Relaxed surfaces of BaO4 (R-3m)

Miller indices refer to the conventional cell with roughly a = 4.8 Å, c = 10.7 Å. A slab's termination, or an adsorbate's site, needn't be the most stable one. Unless it was free, the lattice is the bulk crystal's, which may come from another functional.

A (10-11) slab (3 Ba and 12 O atoms, net moment 6 μB), relaxed in r2SCAN+rVV10:
15
Lattice="4.5238 0 0 -1.9931 4.0611 0 0 0 26.4894" pbc="T T F"
O -0.851 3.349 7.917
O -1.854 3.974 8.496
Ba 2.476 1.276 9.429
O 0.34 2.607 10.397
O -0.714 3.264 10.895
O 3.793 0.455 11.753
O 2.742 1.11 12.233
Ba 0.538 2.484 13.245
O -1.667 3.858 14.257
O 3.799 0.452 14.736
O 1.789 1.704 15.595
O 0.735 2.361 16.092
Ba -1.401 3.692 17.061
O 2.929 0.994 17.994
O 1.926 1.619 18.572

A (10-17) slab (8 Ba and 32 O atoms, net moment 12 μB), relaxed in r2SCAN+rVV10:
40
Lattice="4.785 0 0 -2.3925 10.3115 0 0 0 27.8245" pbc="T T F"
O 0 2.502 8.012
O 0 0.114 8.17
Ba 2.393 1.164 8.986
O 0 2.671 9.303
O 0 8.736 9.391
O 0 0.182 9.499
O 0 6.127 10.089
Ba 2.393 7.819 10.352
O 2.393 4.899 10.702
O 0 9.151 10.708
O 0 6.541 11.318
O 2.393 2.202 11.482
Ba 0 3.777 11.794
O 2.393 5.342 11.959
O 0 0.951 12.128
O 2.393 2.65 12.732
O 2.393 8.581 12.933
Ba 0 10.178 13.187
O 0 1.402 13.386
O 0 7.375 13.657
O 2.393 9.057 14.167
O 0 4.719 14.438
Ba 2.393 6.255 14.638
O 0 7.851 14.892
O 2.393 3.471 15.092
O 0 5.17 15.696
O 2.393 0.779 15.865
Ba 0 2.344 16.031
O 2.393 3.919 16.342
O 2.393 9.892 16.506
O 2.393 1.222 17.123
O 2.393 7.281 17.116
Ba 0 8.614 17.472
O 2.393 10.305 17.735
O 0 5.939 18.326
O 2.393 7.697 18.433
O 0 3.45 18.522
Ba 2.393 4.957 18.839
O 0 6.007 19.655
O 0 3.619 19.813

A (10-10) slab (8 Ba and 32 O atoms, net moment 12 μB), relaxed in r2SCAN+rVV10 with the first 20 atoms held:
40
Lattice="4.785 0 0 0 10.7468 0 0 0 28.2319" pbc="T T F"
Ba 2.393 0 12.044
O 2.393 2.781 12.044
O 2.393 4.109 12.044
O 2.393 6.638 12.044
O 2.393 7.966 12.044
O 0 0.526 13.425
O 0 3.056 13.425
O 0 4.383 13.425
Ba 0 7.165 13.425
O 0 9.946 13.425
O 2.393 0.801 14.807
Ba 2.393 3.582 14.807
O 2.393 6.363 14.807
O 2.393 7.691 14.807
O 2.393 10.22 14.807
Ba 0 0 16.188
O 0 2.781 16.188
O 0 4.109 16.188
O 0 6.638 16.188
O 0 7.966 16.188
O 0 7.484 8.112
O 0 6.163 8.164
O 2.393 2.896 9.315
Ba 2.393 6.882 9.277
O 2.393 4.225 9.364
Ba 0 3.533 10.619
O 0 7.625 10.563
O 0 10.286 10.596
O 0 0.851 10.75
O 0 6.31 10.686
O 2.393 4.436 17.546
O 2.393 9.896 17.482
O 2.393 0.461 17.636
Ba 2.393 7.214 17.613
O 2.393 3.122 17.668
O 0 6.522 18.868
O 0 7.851 18.917
Ba 0 3.864 18.955
O 2.393 3.263 20.12
O 2.393 4.584 20.068

A (0001) slab (3 Ba and 12 O atoms, net moment 6 μB), relaxed in r2SCAN+rVV10:
15
Lattice="4.785 0 0 -2.3925 4.144 0 0 0 24.5669" pbc="T T F"
O 0 0 7.938
O 2.393 1.381 8.112
Ba 0 2.763 8.768
O 0 0 9.248
O 2.393 1.381 9.461
O 0 2.763 11.487
O 0 0 11.75
Ba 2.393 1.381 12.283
O 0 2.763 12.816
O 0 0 13.08
O 2.393 1.381 15.106
O 0 2.763 15.318
Ba 0 0 15.799
O 2.393 1.381 16.455
O 0 2.763 16.629

A (20-25) slab (7 Ba and 28 O atoms, net moment 14 μB), relaxed in r2SCAN+rVV10 with the first 15 atoms held:
35
Lattice="4.785 0 0 -2.3925 9.9515 0 0 0 27.47" pbc="T T F"
O 2.393 2.859 11.805
O 2.393 7.157 12.111
Ba 0 1.323 12.243
O 0 5.441 12.375
O 0 9.739 12.682
O 0 6.397 13.297
O 2.393 0.744 13.603
Ba 2.393 4.861 13.735
O 2.393 8.979 13.867
O 0 3.326 14.173
O 2.393 9.934 14.788
O 0 4.281 15.095
Ba 0 8.399 15.227
O 2.393 2.565 15.359
O 2.393 6.863 15.665
O 0 4.849 8.016
O 0 5.761 8.981
Ba 2.393 4.295 9.381
O 2.393 8.379 9.402
O 0 2.711 9.761
O 2.393 9.261 10.38
O 0 3.636 10.696
O 2.393 1.918 10.846
Ba 0 7.774 10.785
O 2.393 6.18 11.198
O 2.393 3.543 16.272
O 2.393 7.804 16.624
Ba 0 1.948 16.685
O 0 6.087 16.774
O 2.393 0.461 17.09
O 0 7.011 17.709
O 2.393 1.344 18.068
Ba 2.393 5.427 18.089
O 0 3.961 18.489
O 0 4.873 19.454

A (02-21) slab (6 Ba and 24 O atoms, net moment 8 μB), relaxed in r2SCAN+rVV10 with the first 14 atoms held:
30
Lattice="4.785 0 0 -2.3925 7.2965 0 0 0 28.9886" pbc="T T F"
O 2.393 1.946 11.969
O 2.393 3.25 12.22
O 2.393 5.734 12.699
O 2.393 7.037 12.951
Ba 0 2.471 13.477
O 0 5.202 14.004
O 0 6.506 14.255
O 2.393 1.693 14.734
O 2.393 2.997 14.985
Ba 2.393 5.727 15.512
O 0 1.162 16.038
O 0 2.465 16.289
O 0 4.949 16.768
O 0 6.253 17.02
O 0 3.014 8.175
O 0 4.314 8.422
Ba 2.393 3.41 9.424
O 2.393 5.958 10.056
O 2.393 7.284 10.136
O 0 2.526 10.621
O 0 3.805 10.942
Ba 0 6.519 11.435
Ba 2.393 1.679 17.553
O 2.393 4.394 18.047
O 2.393 5.673 18.367
O 0 0.915 18.853
O 0 2.241 18.933
Ba 0 4.789 19.565
O 2.393 3.885 20.567
O 2.393 5.185 20.813

A (21-31) slab (7 Ba and 28 O atoms, net moment 14 μB), relaxed in r2SCAN+rVV10:
35
Lattice="4.5238 0 0 1.4556 10.131 0 0 0 26.2845" pbc="T T F"
O 0.867 4.027 7.892
O 1.864 4.861 8.212
Ba 4.087 6.259 8.791
O 1.677 8.092 8.85
O 2.737 8.813 8.904
O 3.358 0.297 9.231
O 4.409 0.973 9.506
Ba 2.032 2.728 10.048
O 4.223 4.163 10.517
O 0.76 5.013 10.764
O 2.716 6.656 11.038
O 3.77 7.492 11.213
Ba 1.431 9.062 11.631
O 2.161 0.519 11.921
O 3.228 1.31 12.135
O 0.73 2.743 12.544
O 1.769 3.518 12.746
Ba 3.986 5.247 13.142
O 1.68 6.976 13.538
O 2.719 7.751 13.741
O 4.745 9.185 14.149
O 5.812 9.975 14.363
Ba 2.018 1.433 14.654
O 4.203 3.003 15.071
O 0.733 3.839 15.246
O 2.689 5.482 15.521
O 3.749 6.332 15.767
Ba 1.417 7.766 16.237
O 3.563 9.522 16.779
O 3.159 0.067 17.054
O 0.712 1.681 17.381
O 1.772 2.402 17.434
Ba 3.885 4.236 17.494
O 1.584 5.633 18.073
O 2.582 6.468 18.393

A (13-41) slab (10 Ba and 40 O atoms, net moment 16 μB), relaxed in r2SCAN+rVV10 with the first 20 atoms held:
50
Lattice="7.6787 0 0 -0.8576 8.0946 0 0 0 27.7794" pbc="T T F"
O 2.976 5.268 11.739
O 1.737 5.724 11.88
Ba 6.821 6.68 12.175
O 4.226 7.636 12.471
O 2.988 8.092 12.612
O 1.485 0.867 12.881
O 0.246 1.324 13.023
Ba 5.33 2.279 13.318
O 2.735 3.235 13.614
O 1.497 3.692 13.755
O 6.815 4.561 14.024
O 5.577 5.017 14.165
Ba 2.982 5.973 14.461
O 0.387 6.929 14.757
O 6.827 7.385 14.898
O 5.324 0.16 15.167
O 4.086 0.616 15.308
Ba 1.491 1.572 15.604
O 6.575 2.528 15.9
O 5.336 2.984 16.041
O 4.729 0.938 7.916
O 3.496 1.393 8.125
Ba 5.153 3.398 8.894
O 2.849 4.616 9.089
O 1.579 4.995 9.118
O 6.723 5.951 9.196
O 5.557 6.342 9.527
Ba 2.964 7.407 9.916
O 1.208 0.21 10.096
O 0.038 0.74 10.149
O 5.301 1.51 10.671
O 3.995 1.948 10.867
O 6.772 4.144 10.934
Ba 1.611 3.001 11.091
O 5.526 4.463 11.277
O 2.786 3.79 16.503
Ba 6.702 5.251 16.688
O 1.54 4.108 16.846
O 4.317 6.304 16.912
O 3.011 6.742 17.109
O 0.595 7.512 17.63
O -0.574 8.042 17.684
Ba 5.348 0.846 17.864
O 2.755 1.911 18.252
O 1.589 2.302 18.584
O 6.733 3.257 18.662
O 5.463 3.637 18.691
Ba 3.159 4.854 18.885
O 4.816 6.859 19.654
O 3.583 7.314 19.863

A (01-12) slab (4 Ba and 16 O atoms, net moment 4 μB), relaxed in r2SCAN+rVV10:
20
Lattice="4.5238 0 0 0 4.785 0 0 0 28.8106" pbc="T T F"
O 2.61 0 8.128
O 1.419 0 8.704
Ba 2.514 2.393 9.522
O 3.8 0 10.247
O 2.734 0 11.027
O 0.333 2.393 11.145
O 3.797 2.393 11.965
Ba 0.536 0 12.784
O 1.79 2.393 13.537
O 0.741 2.393 14.356
O 2.865 0 14.455
O 1.816 0 15.274
Ba 3.07 2.393 16.027
O 4.333 0 16.845
O 3.273 0 17.665
O 0.871 2.393 17.784
O 4.33 2.393 18.564
Ba 1.091 0 19.289
O 2.186 2.393 20.107
O 0.996 2.393 20.683

A (01-11) slab (9 Ba and 36 O atoms, net moment 14 μB), relaxed in r2SCAN+rVV10 with the first 19 atoms held:
45
Lattice="4.785 0 0 -2.3925 11.5181 0 0 0 29.2647" pbc="T T F"
O 2.393 2.343 12.244
O 2.393 10.278 12.343
O 0 8.286 13.055
O 2.393 4.703 13.154
Ba 0 1.355 13.344
O 0 9.524 13.533
O 2.393 5.941 13.632
O 0 3.949 14.344
O 2.393 0.366 14.443
Ba 2.393 8.536 14.632
O 0 5.188 14.822
O 2.393 1.605 14.921
O 2.393 11.131 15.633
O 0 7.548 15.732
Ba 2.393 4.2 15.921
O 0 0.852 16.111
O 0 8.787 16.209
O 2.393 6.795 16.922
O 0 3.212 17.021
O 0 2.79 8.191
O 0 4.032 8.654
O 2.393 9.734 9.252
Ba 2.393 2.99 9.505
O 2.393 10.993 9.536
O 0 1.887 10.542
O 2.393 5.371 10.58
O 2.393 6.662 10.89
Ba 0 10.056 10.917
O 0 3.089 11.084
O 2.393 1.118 11.701
O 2.393 9.016 11.851
Ba 0 5.682 12.059
Ba 0 11.391 17.206
O 2.393 8.057 17.414
O 0 4.436 17.564
O 2.393 2.465 18.181
Ba 0 7.017 18.348
O 2.393 10.411 18.375
O 0 0.183 18.684
O 2.393 3.668 18.722
O 2.393 6.079 19.729
Ba 0 2.564 19.76
O 2.393 7.338 20.013
O 2.393 1.523 20.611
O 2.393 2.764 21.073

A (10-14) slab (5 Ba and 20 O atoms, net moment 10 μB), relaxed in r2SCAN+rVV10:
25
Lattice="4.785 0 0 0 6.5849 0 0 0 27.2038" pbc="T T F"
O 0 3.622 7.969
O 0 4.29 9.12
O 0 1.176 9.223
Ba 2.393 2.822 9.189
O 2.393 0.142 10.061
O 0 1.87 10.34
O 2.393 0.848 11.202
Ba 0 5.866 11.329
O 2.393 4.248 11.438
O 0 3.243 12.414
O 2.393 4.988 12.54
O 0 3.973 13.521
Ba 2.393 2.369 13.602
O 0 0.765 13.683
O 2.393 6.335 14.663
O 0 1.496 14.79
O 2.393 0.49 15.766
Ba 0 5.457 15.875
O 2.393 3.89 16.002
O 0 2.868 16.864
O 2.393 4.596 17.142
Ba 2.393 1.917 18.015
O 0 3.563 17.981
O 0 0.448 18.084
O 0 1.117 19.235

A (11-20) slab (5 Ba and 20 O atoms, net moment 10 μB), relaxed in r2SCAN+rVV10:
25
Lattice="4.5238 0 0 -0.5375 6.563 0 0 0 25.3701" pbc="T T F"
O 3.224 2.398 7.735
O 0.762 4.165 7.735
O 2.195 1.602 7.847
O 1.791 4.961 7.847
Ba 0 0 8.17
Ba 1.993 3.281 10.184
O 3.253 0.812 10.345
O 4.332 1.644 10.322
O -0.346 4.919 10.322
O 0.734 5.751 10.345
Ba 0 0 12.685
O 2.193 1.767 12.685
O 3.232 2.551 12.685
O 0.754 4.012 12.685
O 1.793 4.796 12.685
O 3.253 0.812 15.025
O 4.332 1.644 15.048
O -0.346 4.919 15.048
O 0.734 5.751 15.025
Ba 1.993 3.281 15.186
Ba 0 0 17.2
O 2.195 1.602 17.523
O 1.791 4.961 17.523
O 3.224 2.398 17.635
O 0.762 4.165 17.635

A (01-15) slab (6 Ba and 24 O atoms, net moment 4 μB), relaxed in r2SCAN+rVV10:
30
Lattice="4.785 0 0 2.3925 7.7803 0 0 0 28.0343" pbc="T T F"
O 4.785 0.8 8.003
O 4.785 1.689 8.97
Ba 2.393 0.339 9.35
O 2.393 6.813 9.457
O 4.785 4.999 9.883
O 2.393 7.6 10.546
O 4.785 5.798 10.953
Ba 2.393 4.585 11.202
O 4.785 3.005 11.316
O 2.393 1.733 11.719
O 4.785 3.637 12.475
O 2.393 2.327 12.902
Ba 4.785 0.834 13.102
O 4.785 7.141 13.19
O 2.393 5.82 13.655
O 4.785 7.755 14.38
O 2.393 6.434 14.844
Ba 4.785 4.961 14.932
O 2.393 3.467 15.132
O 4.785 2.158 15.559
O 2.393 4.061 16.316
O 4.785 2.789 16.718
Ba 2.393 1.209 16.833
O 2.393 7.776 17.082
O 4.785 5.975 17.489
O 4.785 0.795 18.151
O 4.785 6.762 18.577
Ba 2.393 5.456 18.684
O 4.785 4.106 19.065
O 4.785 4.995 20.031

A (12-32) slab (7 Ba and 28 O atoms, net moment 10 μB), relaxed in r2SCAN+rVV10:
35
Lattice="6.5849 0 0 -2.7386 7.1738 0 0 0 26.273" pbc="T T F"
O -1.258 5.238 7.922
O -0.431 4.209 8.083
O 0.84 1.863 8.576
Ba 3.749 3.219 8.771
O 1.398 0.895 9.14
O 4.815 0.773 9.279
O 2.789 6.893 9.553
Ba 0.179 5.857 10.227
O 1.626 3.51 10.392
O 4.271 4.927 10.591
O 2.352 2.526 10.911
O 5.09 3.831 10.965
Ba -0.166 1.61 11.642
O 3.857 0.605 12.001
O 1.847 6.679 12.32
O -1.304 6.612 12.459
O -0.588 5.575 12.881
Ba 3.477 4.519 13.136
O 0.957 3.463 13.392
O 1.674 2.426 13.814
O 5.107 2.359 13.953
O 5.835 1.259 14.272
Ba 3.274 0.255 14.631
O 1.864 5.207 15.308
O -1.982 6.512 15.362
O 2.684 4.111 15.682
O -1.257 5.528 15.881
Ba 0.191 3.181 16.046
O 4.165 2.145 16.72
O 4.877 1.092 16.994
O 1.71 0.969 17.133
Ba 3.205 5.819 17.502
O 2.268 0.001 17.697
O 0.8 4.829 18.19
O 1.628 3.8 18.351

A (21-34) slab (8 Ba and 32 O atoms, net moment 12 μB), relaxed in r2SCAN+rVV10 with the first 14 atoms held:
40
Lattice="4.5238 0 0 0.5375 11.6042 0 0 0 26.7042" pbc="T T F"
O 2.859 4.672 11.37
O 1.798 2.175 11.959
O 1.808 5.131 12.039
O 0.747 2.634 12.628
O 0.866 8.501 12.723
Ba 1.075 11.37 12.676
O 4.329 6.004 13.312
O 4.338 8.96 13.392
Ba 3.068 3.595 14.029
O 3.277 6.463 13.981
O 2.859 0.726 14.076
O 1.808 1.185 14.745
O 2.335 9.833 14.666
O 1.284 10.292 15.334
O 3.755 2.368 7.886
O 2.728 8.67 8.601
O 2.76 2.838 8.653
Ba 2.577 0.166 8.937
O 1.654 9.125 9.065
O 1.727 6.128 9.152
O 0.744 6.594 9.84
O 0.416 0.851 10.014
Ba 0.481 3.62 10.006
O 4.09 9.817 10.49
O 3.855 1.297 10.802
O 2.99 10.207 11.131
Ba 3.056 7.489 11.383
Ba 1.088 7.476 15.321
O 1.153 4.757 15.573
O 4.274 2.063 15.902
O 4.577 5.148 16.214
O 3.189 2.509 16.69
Ba 3.663 11.344 16.698
O 3.399 8.371 16.864
O 2.489 5.839 17.64
O 2.416 8.836 17.552
Ba 1.028 3.194 17.767
O 0.846 0.522 18.051
O 1.416 6.295 18.103
O 4.374 0.992 18.819

A (02-27) slab (9 Ba and 36 O atoms, net moment 14 μB), relaxed in r2SCAN+rVV10 with the first 19 atoms held:
45
Lattice="4.785 0 0 2.3925 12.0343 0 0 0 28.6004" pbc="T T F"
O 4.785 4.742 12.066
O 4.785 8.304 12.233
O 2.393 3.469 12.667
O 2.393 7.031 12.834
Ba 4.785 2.046 13.067
O 4.785 9.095 13.299
O 2.393 0.622 13.466
O 2.393 7.821 13.901
O 2.393 11.383 14.068
Ba 4.785 6.398 14.3
O 2.393 1.413 14.533
O 2.393 4.975 14.7
O 4.785 0.139 15.134
O 4.785 3.701 15.301
Ba 4.785 10.75 15.534
O 2.393 5.765 15.766
O 2.393 9.327 15.933
O 4.785 4.492 16.368
O 4.785 8.054 16.535
O 4.785 1.283 8.018
O 4.785 2.261 8.911
O 4.785 5.943 9.155
Ba 2.393 0.982 9.417
O 2.393 11.534 9.766
O 4.785 6.854 10.064
O 4.785 10.345 10.442
O 4.785 0.34 10.803
Ba 2.393 5.294 10.769
O 4.785 3.932 10.975
O 4.785 11.155 11.481
O 2.393 2.688 11.566
Ba 2.393 9.752 11.922
Ba 2.393 3.044 16.678
O 2.393 10.108 17.035
O 4.785 1.642 17.12
O 4.785 8.864 17.625
O 2.393 0.422 17.797
Ba 2.393 7.502 17.831
O 4.785 2.451 18.158
O 4.785 5.942 18.536
O 2.393 1.262 18.834
Ba 2.393 11.814 19.183
O 4.785 6.853 19.446
O 4.785 10.535 19.689
O 4.785 11.513 20.583
